Relaxed structures from a DFT study of the reaction Cl* + H* → HCl(g) (recombinative desorption) at neighbouring atoms of two dimers in one row (Ge-Cl and Ge-H) on otherwise clean Ge(001)-2×1, with one Sn atom as the first atom's partner in its dimer

They can include metastable forms and reference structures, such as a clean host or a free molecule. Learned potentials proposed many of the starting structures, and made any amorphous part.

A slab (ClGe111H33Sn), relaxed in r2SCAN+rVV10 with the first 64 atoms held:
146
Lattice="16.001 0 0 0 16.001 0 0 0 25" pbc="T T F"
H 2 0.829 6
H 6 0.829 6
H 10.001 0.829 6
H 14.001 0.829 6
H 2 3.171 6
H 6 3.171 6
H 10.001 3.171 6
H 14.001 3.171 6
H 2 4.829 6
H 6 4.829 6
H 10.001 4.829 6
H 14.001 4.829 6
H 2 7.171 6
H 6 7.171 6
H 10.001 7.171 6
H 14.001 7.171 6
H 2 8.83 6
H 6 8.83 6
H 10.001 8.83 6
H 14.001 8.83 6
H 2 11.172 6
H 6 11.172 6
H 10.001 11.172 6
H 14.001 11.172 6
H 2 12.83 6
H 6 12.83 6
H 10.001 12.83 6
H 14.001 12.83 6
H 2 15.172 6
H 6 15.172 6
H 10.001 15.172 6
H 14.001 15.172 6
Ge 2 2 7
Ge 6 2 7
Ge 10.001 2 7
Ge 14.001 2 7
Ge 2 6 7
Ge 6 6 7
Ge 10.001 6 7
Ge 14.001 6 7
Ge 2 10.001 7
Ge 6 10.001 7
Ge 10.001 10.001 7
Ge 14.001 10.001 7
Ge 2 14.001 7
Ge 6 14.001 7
Ge 10.001 14.001 7
Ge 14.001 14.001 7
Ge 0 2 8.414
Ge 4 2 8.414
Ge 8.001 2 8.414
Ge 12.001 2 8.414
Ge 0 6 8.414
Ge 4 6 8.414
Ge 8.001 6 8.414
Ge 12.001 6 8.414
Ge 0 10.001 8.414
Ge 4 10.001 8.414
Ge 8.001 10.001 8.414
Ge 12.001 10.001 8.414
Ge 0 14.001 8.414
Ge 4 14.001 8.414
Ge 8.001 14.001 8.414
Ge 12.001 14.001 8.414
Ge 4.02 0.001 9.823
Ge 12.022 0.002 9.817
Ge 15.952 0.003 9.813
Ge 4.057 3.998 9.819
Ge 7.993 3.998 9.83
Ge 12.054 4 9.832
Ge 15.978 4.001 9.829
Ge 4.016 7.999 9.825
Ge 7.961 8.008 9.835
Ge 12.029 8.002 9.826
Ge 15.943 7.997 9.821
Ge 4.053 12.002 9.819
Ge 7.971 11.999 9.819
Ge 12.043 11.998 9.826
Ge 15.985 12.001 9.822
Ge 7.942 15.999 9.824
Ge 1.975 0.003 11.142
Ge 9.983 0.01 11.138
Ge 2.028 4.004 11.143
Ge 1.97 7.997 11.145
Ge 2.026 12 11.145
Ge 10.005 11.982 11.149
Ge 10.029 4.023 11.174
Ge 10.003 7.993 11.166
Ge 5.973 0 11.331
Ge 13.987 0.021 11.306
Ge 6.024 3.992 11.316
Ge 14.021 4.016 11.34
Ge 5.978 7.997 11.321
Ge 13.985 7.977 11.332
Ge 6.014 12.005 11.324
Ge 14.018 11.99 11.314
Ge 2 2.002 12.529
Ge 9.994 1.999 12.547
Ge 1.997 5.999 12.542
Ge 1.998 10 12.533
Ge 2 14.004 12.531
Ge 9.93 13.997 12.501
Ge 10.054 6.013 12.572
Ge 9.971 10.003 12.564
Ge 14.049 14.012 12.734
Ge 5.995 2.002 12.791
Ge 14.009 2.002 12.788
Ge 5.983 5.989 12.769
Ge 13.954 5.992 12.831
Ge 5.968 9.996 12.773
Ge 14.014 9.996 12.771
Ge 5.992 14.004 12.79
Ge 11.951 14.053 14.038
Ge 0.092 1.876 14.128
Ge 8.076 1.867 14.141
Ge 3.908 2.132 14.128
Ge 11.927 2.145 14.138
Ge 3.914 5.867 14.134
Ge 8.074 6.034 14.085
Ge 0.07 6.13 14.122
Ge 11.95 9.812 14.122
Ge 0.085 9.86 14.124
Ge 8.051 9.952 14.09
Ge 3.901 10.126 14.13
Ge 3.908 13.87 14.127
Ge 0.094 14.133 14.13
Ge 8.083 14.116 14.112
Ge 11.879 5.993 14.198
Ge 3.012 0 14.914
Ge 10.919 0.075 14.922
Ge 0.986 4.01 14.914
Ge 9.043 3.965 14.932
Ge 3.014 7.993 14.924
Ge 11.108 11.949 14.857
Ge 0.978 11.992 14.908
Ge 8.636 12.019 15.26
Ge 8.777 7.993 15.405
Ge 0.62 0.006 15.745
Ge 3.377 3.999 15.748
Ge 11.418 4.023 15.71
Ge 0.615 7.991 15.744
Ge 3.368 12 15.742
Ge 8.545 15.976 15.748
Sn 11.479 7.948 16.044
H 8.395 12.016 16.778
Cl 7.49 7.994 17.203

A slab (Ge111H32Sn), relaxed in r2SCAN+rVV10 with the first 64 atoms held:
144
Lattice="16.001 0 0 0 16.001 0 0 0 25" pbc="T T F"
H 2 0.829 6
H 6 0.829 6
H 10.001 0.829 6
H 14.001 0.829 6
H 2 3.171 6
H 6 3.171 6
H 10.001 3.171 6
H 14.001 3.171 6
H 2 4.829 6
H 6 4.829 6
H 10.001 4.829 6
H 14.001 4.829 6
H 2 7.171 6
H 6 7.171 6
H 10.001 7.171 6
H 14.001 7.171 6
H 2 8.83 6
H 6 8.83 6
H 10.001 8.83 6
H 14.001 8.83 6
H 2 11.172 6
H 6 11.172 6
H 10.001 11.172 6
H 14.001 11.172 6
H 2 12.83 6
H 6 12.83 6
H 10.001 12.83 6
H 14.001 12.83 6
H 2 15.172 6
H 6 15.172 6
H 10.001 15.172 6
H 14.001 15.172 6
Ge 2 2 7
Ge 6 2 7
Ge 10.001 2 7
Ge 14.001 2 7
Ge 2 6 7
Ge 6 6 7
Ge 10.001 6 7
Ge 14.001 6 7
Ge 2 10.001 7
Ge 6 10.001 7
Ge 10.001 10.001 7
Ge 14.001 10.001 7
Ge 2 14.001 7
Ge 6 14.001 7
Ge 10.001 14.001 7
Ge 14.001 14.001 7
Ge 0 2 8.414
Ge 4 2 8.414
Ge 8.001 2 8.414
Ge 12.001 2 8.414
Ge 0 6 8.414
Ge 4 6 8.414
Ge 8.001 6 8.414
Ge 12.001 6 8.414
Ge 0 10.001 8.414
Ge 4 10.001 8.414
Ge 8.001 10.001 8.414
Ge 12.001 10.001 8.414
Ge 0 14.001 8.414
Ge 4 14.001 8.414
Ge 8.001 14.001 8.414
Ge 12.001 14.001 8.414
Ge 4.012 0 9.824
Ge 7.934 0 9.821
Ge 12.013 -0.001 9.824
Ge 15.938 0 9.821
Ge 4.063 3.999 9.821
Ge 7.986 4 9.823
Ge 12.061 4.002 9.826
Ge 15.991 4 9.821
Ge 4.016 8 9.825
Ge 7.945 8 9.831
Ge 12.013 8 9.827
Ge 15.934 8.001 9.827
Ge 4.063 12.002 9.821
Ge 7.986 12.001 9.823
Ge 12.061 11.999 9.826
Ge 15.991 12.003 9.822
Ge 1.967 0.001 11.143
Ge 9.964 -0.002 11.139
Ge 2.034 4.003 11.143
Ge 10.027 4.004 11.149
Ge 1.969 8.002 11.143
Ge 2.034 12.004 11.143
Ge 10.027 11.997 11.149
Ge 9.976 7.999 11.162
Ge 5.969 0 11.328
Ge 13.973 0 11.324
Ge 6.028 3.997 11.323
Ge 14.036 3.996 11.323
Ge 5.973 8.001 11.331
Ge 13.965 8 11.338
Ge 6.028 12.003 11.323
Ge 14.036 12.004 11.323
Ge 2.001 2.003 12.531
Ge 9.997 1.997 12.526
Ge 2.005 6.002 12.534
Ge 2.005 10.003 12.53
Ge 2.001 14.003 12.534
Ge 9.998 14.002 12.531
Ge 10.014 5.995 12.558
Ge 10.013 10.004 12.553
Ge 6 2 12.787
Ge 14.003 1.997 12.786
Ge 6.004 5.993 12.782
Ge 14.011 5.988 12.789
Ge 6.004 10.008 12.784
Ge 14.011 10.012 12.79
Ge 6.001 14.001 12.786
Ge 14.004 14.003 12.785
Ge 0.088 1.867 14.127
Ge 8.087 1.873 14.122
Ge 3.914 2.128 14.124
Ge 11.913 2.108 14.114
Ge 11.939 5.778 14.127
Ge 3.921 5.868 14.125
Ge 0.093 6.125 14.127
Ge 8.074 6.131 14.143
Ge 0.094 9.87 14.126
Ge 8.078 9.872 14.14
Ge 3.918 10.131 14.123
Ge 11.935 10.221 14.123
Ge 3.917 13.87 14.127
Ge 11.916 13.892 14.118
Ge 0.087 14.128 14.127
Ge 8.085 14.13 14.125
Ge 11.007 -0.001 14.899
Ge 0.991 3.995 14.913
Ge 8.993 3.998 14.913
Ge 3.022 7.999 14.91
Ge 0.991 12 14.913
Ge 8.993 12.005 14.914
Ge 3.016 15.999 14.912
Sn 10.979 8 15.125
Ge 8.62 0.002 15.738
Ge 11.383 3.942 15.742
Ge 3.382 3.998 15.74
Ge 0.63 7.998 15.739
Ge 3.382 11.999 15.74
Ge 11.383 12.056 15.742
Ge 0.625 15.998 15.74
Ge 8.35 8.002 15.824

A slab (ClGe111H35Sn), relaxed in r2SCAN+rVV10 with the first 64 atoms held:
148
Lattice="16.001 0 0 0 16.001 0 0 0 25" pbc="T T F"
H 2 0.829 6
H 6 0.829 6
H 10.001 0.829 6
H 14.001 0.829 6
H 2 3.171 6
H 6 3.171 6
H 10.001 3.171 6
H 14.001 3.171 6
H 2 4.829 6
H 6 4.829 6
H 10.001 4.829 6
H 14.001 4.829 6
H 2 7.171 6
H 6 7.171 6
H 10.001 7.171 6
H 14.001 7.171 6
H 2 8.83 6
H 6 8.83 6
H 10.001 8.83 6
H 14.001 8.83 6
H 2 11.172 6
H 6 11.172 6
H 10.001 11.172 6
H 14.001 11.172 6
H 2 12.83 6
H 6 12.83 6
H 10.001 12.83 6
H 14.001 12.83 6
H 2 15.172 6
H 6 15.172 6
H 10.001 15.172 6
H 14.001 15.172 6
Ge 2 2 7
Ge 6 2 7
Ge 10.001 2 7
Ge 14.001 2 7
Ge 2 6 7
Ge 6 6 7
Ge 10.001 6 7
Ge 14.001 6 7
Ge 2 10.001 7
Ge 6 10.001 7
Ge 10.001 10.001 7
Ge 14.001 10.001 7
Ge 2 14.001 7
Ge 6 14.001 7
Ge 10.001 14.001 7
Ge 14.001 14.001 7
Ge 0 2 8.414
Ge 4 2 8.414
Ge 8.001 2 8.414
Ge 12.001 2 8.414
Ge 0 6 8.414
Ge 4 6 8.414
Ge 8.001 6 8.414
Ge 12.001 6 8.414
Ge 0 10.001 8.414
Ge 4 10.001 8.414
Ge 8.001 10.001 8.414
Ge 12.001 10.001 8.414
Ge 0 14.001 8.414
Ge 4 14.001 8.414
Ge 8.001 14.001 8.414
Ge 12.001 14.001 8.414
Ge 4.058 0.001 9.821
Ge 7.986 0.005 9.821
Ge 12.06 0.001 9.825
Ge 15.983 0 9.826
Ge 4.015 3.998 9.824
Ge 7.944 3.999 9.827
Ge 12.01 3.997 9.825
Ge 15.947 3.996 9.817
Ge 4.06 8 9.823
Ge 7.982 8 9.823
Ge 12.049 8 9.825
Ge 15.982 8.001 9.829
Ge 4.013 12.002 9.823
Ge 7.956 12 9.825
Ge 12.018 12.001 9.821
Ge 15.944 12.003 9.82
Ge 2.03 0 11.144
Ge 10.026 0.003 11.144
Ge 1.971 4.001 11.145
Ge 2.03 8.001 11.147
Ge 1.97 12 11.147
Ge 9.973 4.014 11.161
Ge 10.018 8.008 11.151
Ge 9.986 11.99 11.154
Ge 6.027 0.007 11.321
Ge 5.972 4 11.327
Ge 13.98 3.984 11.31
Ge 6.026 7.995 11.329
Ge 14.015 8.004 11.33
Ge 5.978 12.002 11.313
Ge 13.979 12.013 11.32
Ge 14.027 15.991 11.335
Ge 2.001 2 12.533
Ge 10.001 2.003 12.549
Ge 2.003 6 12.536
Ge 9.967 6.015 12.536
Ge 2.004 10 12.539
Ge 10.013 9.993 12.534
Ge 2 14.002 12.535
Ge 10.035 14.007 12.509
Ge 5.996 2 12.79
Ge 14.008 1.994 12.789
Ge 6.001 5.99 12.793
Ge 14.028 5.978 12.76
Ge 5.986 10.011 12.772
Ge 14.016 10.015 12.777
Ge 5.985 14.004 12.769
Ge 13.984 14 12.807
Ge 11.932 1.816 14.145
Ge 3.911 1.873 14.129
Ge 0.091 2.124 14.13
Ge 8.076 2.142 14.145
Ge 0.091 5.864 14.131
Ge 8.092 5.873 14.113
Ge 11.93 5.933 14.058
Ge 3.917 6.132 14.13
Ge 3.917 9.87 14.135
Ge 8.095 10.029 14.057
Ge 0.089 10.131 14.13
Ge 11.918 10.06 14.076
Ge 0.082 13.867 14.128
Ge 8.097 13.983 14.059
Ge 3.912 14.133 14.131
Ge 11.875 14.107 14.115
Ge 9.041 0.051 14.944
Ge 10.956 3.888 14.925
Ge 3.015 4.004 14.917
Ge 0.985 7.998 14.914
Ge 3.017 12 14.917
Ge 0.988 15.993 14.915
Ge 8.587 7.97 15.296
Ge 8.789 12.006 15.335
Ge 11.283 12.063 15.313
Sn 11.256 7.989 15.54
Ge 3.379 0.003 15.745
Ge 0.624 3.994 15.747
Ge 0.626 12.001 15.745
Ge 11.425 15.96 15.748
Ge 8.574 4.016 15.756
Ge 3.38 7.998 15.751
H 8.223 12.03 16.763
H 11.782 12.023 16.768
H 11.872 7.955 17.144
Cl 7.594 8.028 17.252

A slab (ClGe111H33Sn), relaxed in r2SCAN+rVV10 with the first 64 atoms held:
146
Lattice="16.001 0 0 0 16.001 0 0 0 25" pbc="T T F"
H 2 0.829 6
H 6 0.829 6
H 10.001 0.829 6
H 14.001 0.829 6
H 2 3.171 6
H 6 3.171 6
H 10.001 3.171 6
H 14.001 3.171 6
H 2 4.829 6
H 6 4.829 6
H 10.001 4.829 6
H 14.001 4.829 6
H 2 7.171 6
H 6 7.171 6
H 10.001 7.171 6
H 14.001 7.171 6
H 2 8.83 6
H 6 8.83 6
H 10.001 8.83 6
H 14.001 8.83 6
H 2 11.172 6
H 6 11.172 6
H 10.001 11.172 6
H 14.001 11.172 6
H 2 12.83 6
H 6 12.83 6
H 10.001 12.83 6
H 14.001 12.83 6
H 2 15.172 6
H 6 15.172 6
H 10.001 15.172 6
H 14.001 15.172 6
Ge 2 2 7
Ge 6 2 7
Ge 10.001 2 7
Ge 14.001 2 7
Ge 2 6 7
Ge 6 6 7
Ge 10.001 6 7
Ge 14.001 6 7
Ge 2 10.001 7
Ge 6 10.001 7
Ge 10.001 10.001 7
Ge 14.001 10.001 7
Ge 2 14.001 7
Ge 6 14.001 7
Ge 10.001 14.001 7
Ge 14.001 14.001 7
Ge 0 2 8.414
Ge 4 2 8.414
Ge 8.001 2 8.414
Ge 12.001 2 8.414
Ge 0 6 8.414
Ge 4 6 8.414
Ge 8.001 6 8.414
Ge 12.001 6 8.414
Ge 0 10.001 8.414
Ge 4 10.001 8.414
Ge 8.001 10.001 8.414
Ge 12.001 10.001 8.414
Ge 0 14.001 8.414
Ge 4 14.001 8.414
Ge 8.001 14.001 8.414
Ge 12.001 14.001 8.414
Ge 4.057 0.003 9.817
Ge 12.067 -0.001 9.821
Ge 15.991 0.002 9.819
Ge 4.013 4 9.826
Ge 7.944 4.001 9.833
Ge 12.007 3.996 9.83
Ge 15.938 4 9.822
Ge 4.062 7.999 9.821
Ge 7.987 8.003 9.83
Ge 12.06 8.001 9.826
Ge 15.987 8 9.827
Ge 4.011 12.001 9.821
Ge 7.946 12 9.824
Ge 12.02 12.001 9.821
Ge 15.943 12.003 9.82
Ge 7.984 15.998 9.823
Ge 2.03 0.004 11.143
Ge 10.034 0.001 11.141
Ge 1.966 4.005 11.146
Ge 2.033 7.999 11.145
Ge 1.969 11.997 11.146
Ge 9.982 11.966 11.146
Ge 9.972 4.015 11.171
Ge 10.034 7.981 11.155
Ge 6.019 0.017 11.317
Ge 14.037 0.013 11.321
Ge 5.969 4.012 11.33
Ge 13.97 4.003 11.323
Ge 6.022 7.99 11.328
Ge 14.028 7.991 11.329
Ge 5.971 11.997 11.317
Ge 13.977 12.002 11.32
Ge 1.997 2.003 12.534
Ge 10.005 1.988 12.546
Ge 1.998 6.002 12.542
Ge 1.998 9.998 12.538
Ge 9.978 9.981 12.545
Ge 1.998 14.003 12.527
Ge 10.001 13.98 12.508
Ge 9.973 6.006 12.571
Ge 5.988 2.009 12.787
Ge 14.001 2.006 12.788
Ge 6.008 5.999 12.808
Ge 13.983 5.99 12.793
Ge 5.972 10.001 12.772
Ge 14.006 10.003 12.772
Ge 5.957 14.012 12.756
Ge 14.02 14.013 12.771
Ge 3.906 1.882 14.13
Ge 11.919 1.884 14.138
Ge 0.083 2.137 14.13
Ge 8.067 2.177 14.134
Ge 0.074 5.871 14.124
Ge 8.095 5.927 14.134
Ge 3.916 6.14 14.134
Ge 11.908 6.114 14.145
Ge 3.908 9.864 14.137
Ge 11.927 9.864 14.108
Ge 8.063 9.955 14.073
Ge 0.08 10.124 14.122
Ge 0.092 13.877 14.124
Ge 8.055 14.015 14.056
Ge 3.899 14.136 14.133
Ge 11.933 14.203 14.098
Ge 0.985 0.008 14.913
Ge 9.005 0.083 14.938
Ge 3.01 4.014 14.918
Ge 10.984 3.999 14.89
Ge 0.98 7.996 14.915
Ge 3.01 11.996 14.91
Ge 11.195 12.034 14.851
Ge 8.728 11.994 15.261
Ge 8.711 7.97 15.369
Ge 3.375 0.01 15.746
Ge 0.618 4.007 15.742
Ge 8.608 4.042 15.731
Ge 0.617 11.999 15.734
Ge 11.402 0.021 15.752
Ge 3.374 7.999 15.761
Sn 11.406 8.007 16.049
H 8.41 12.035 16.763
Cl 7.463 8.027 17.194
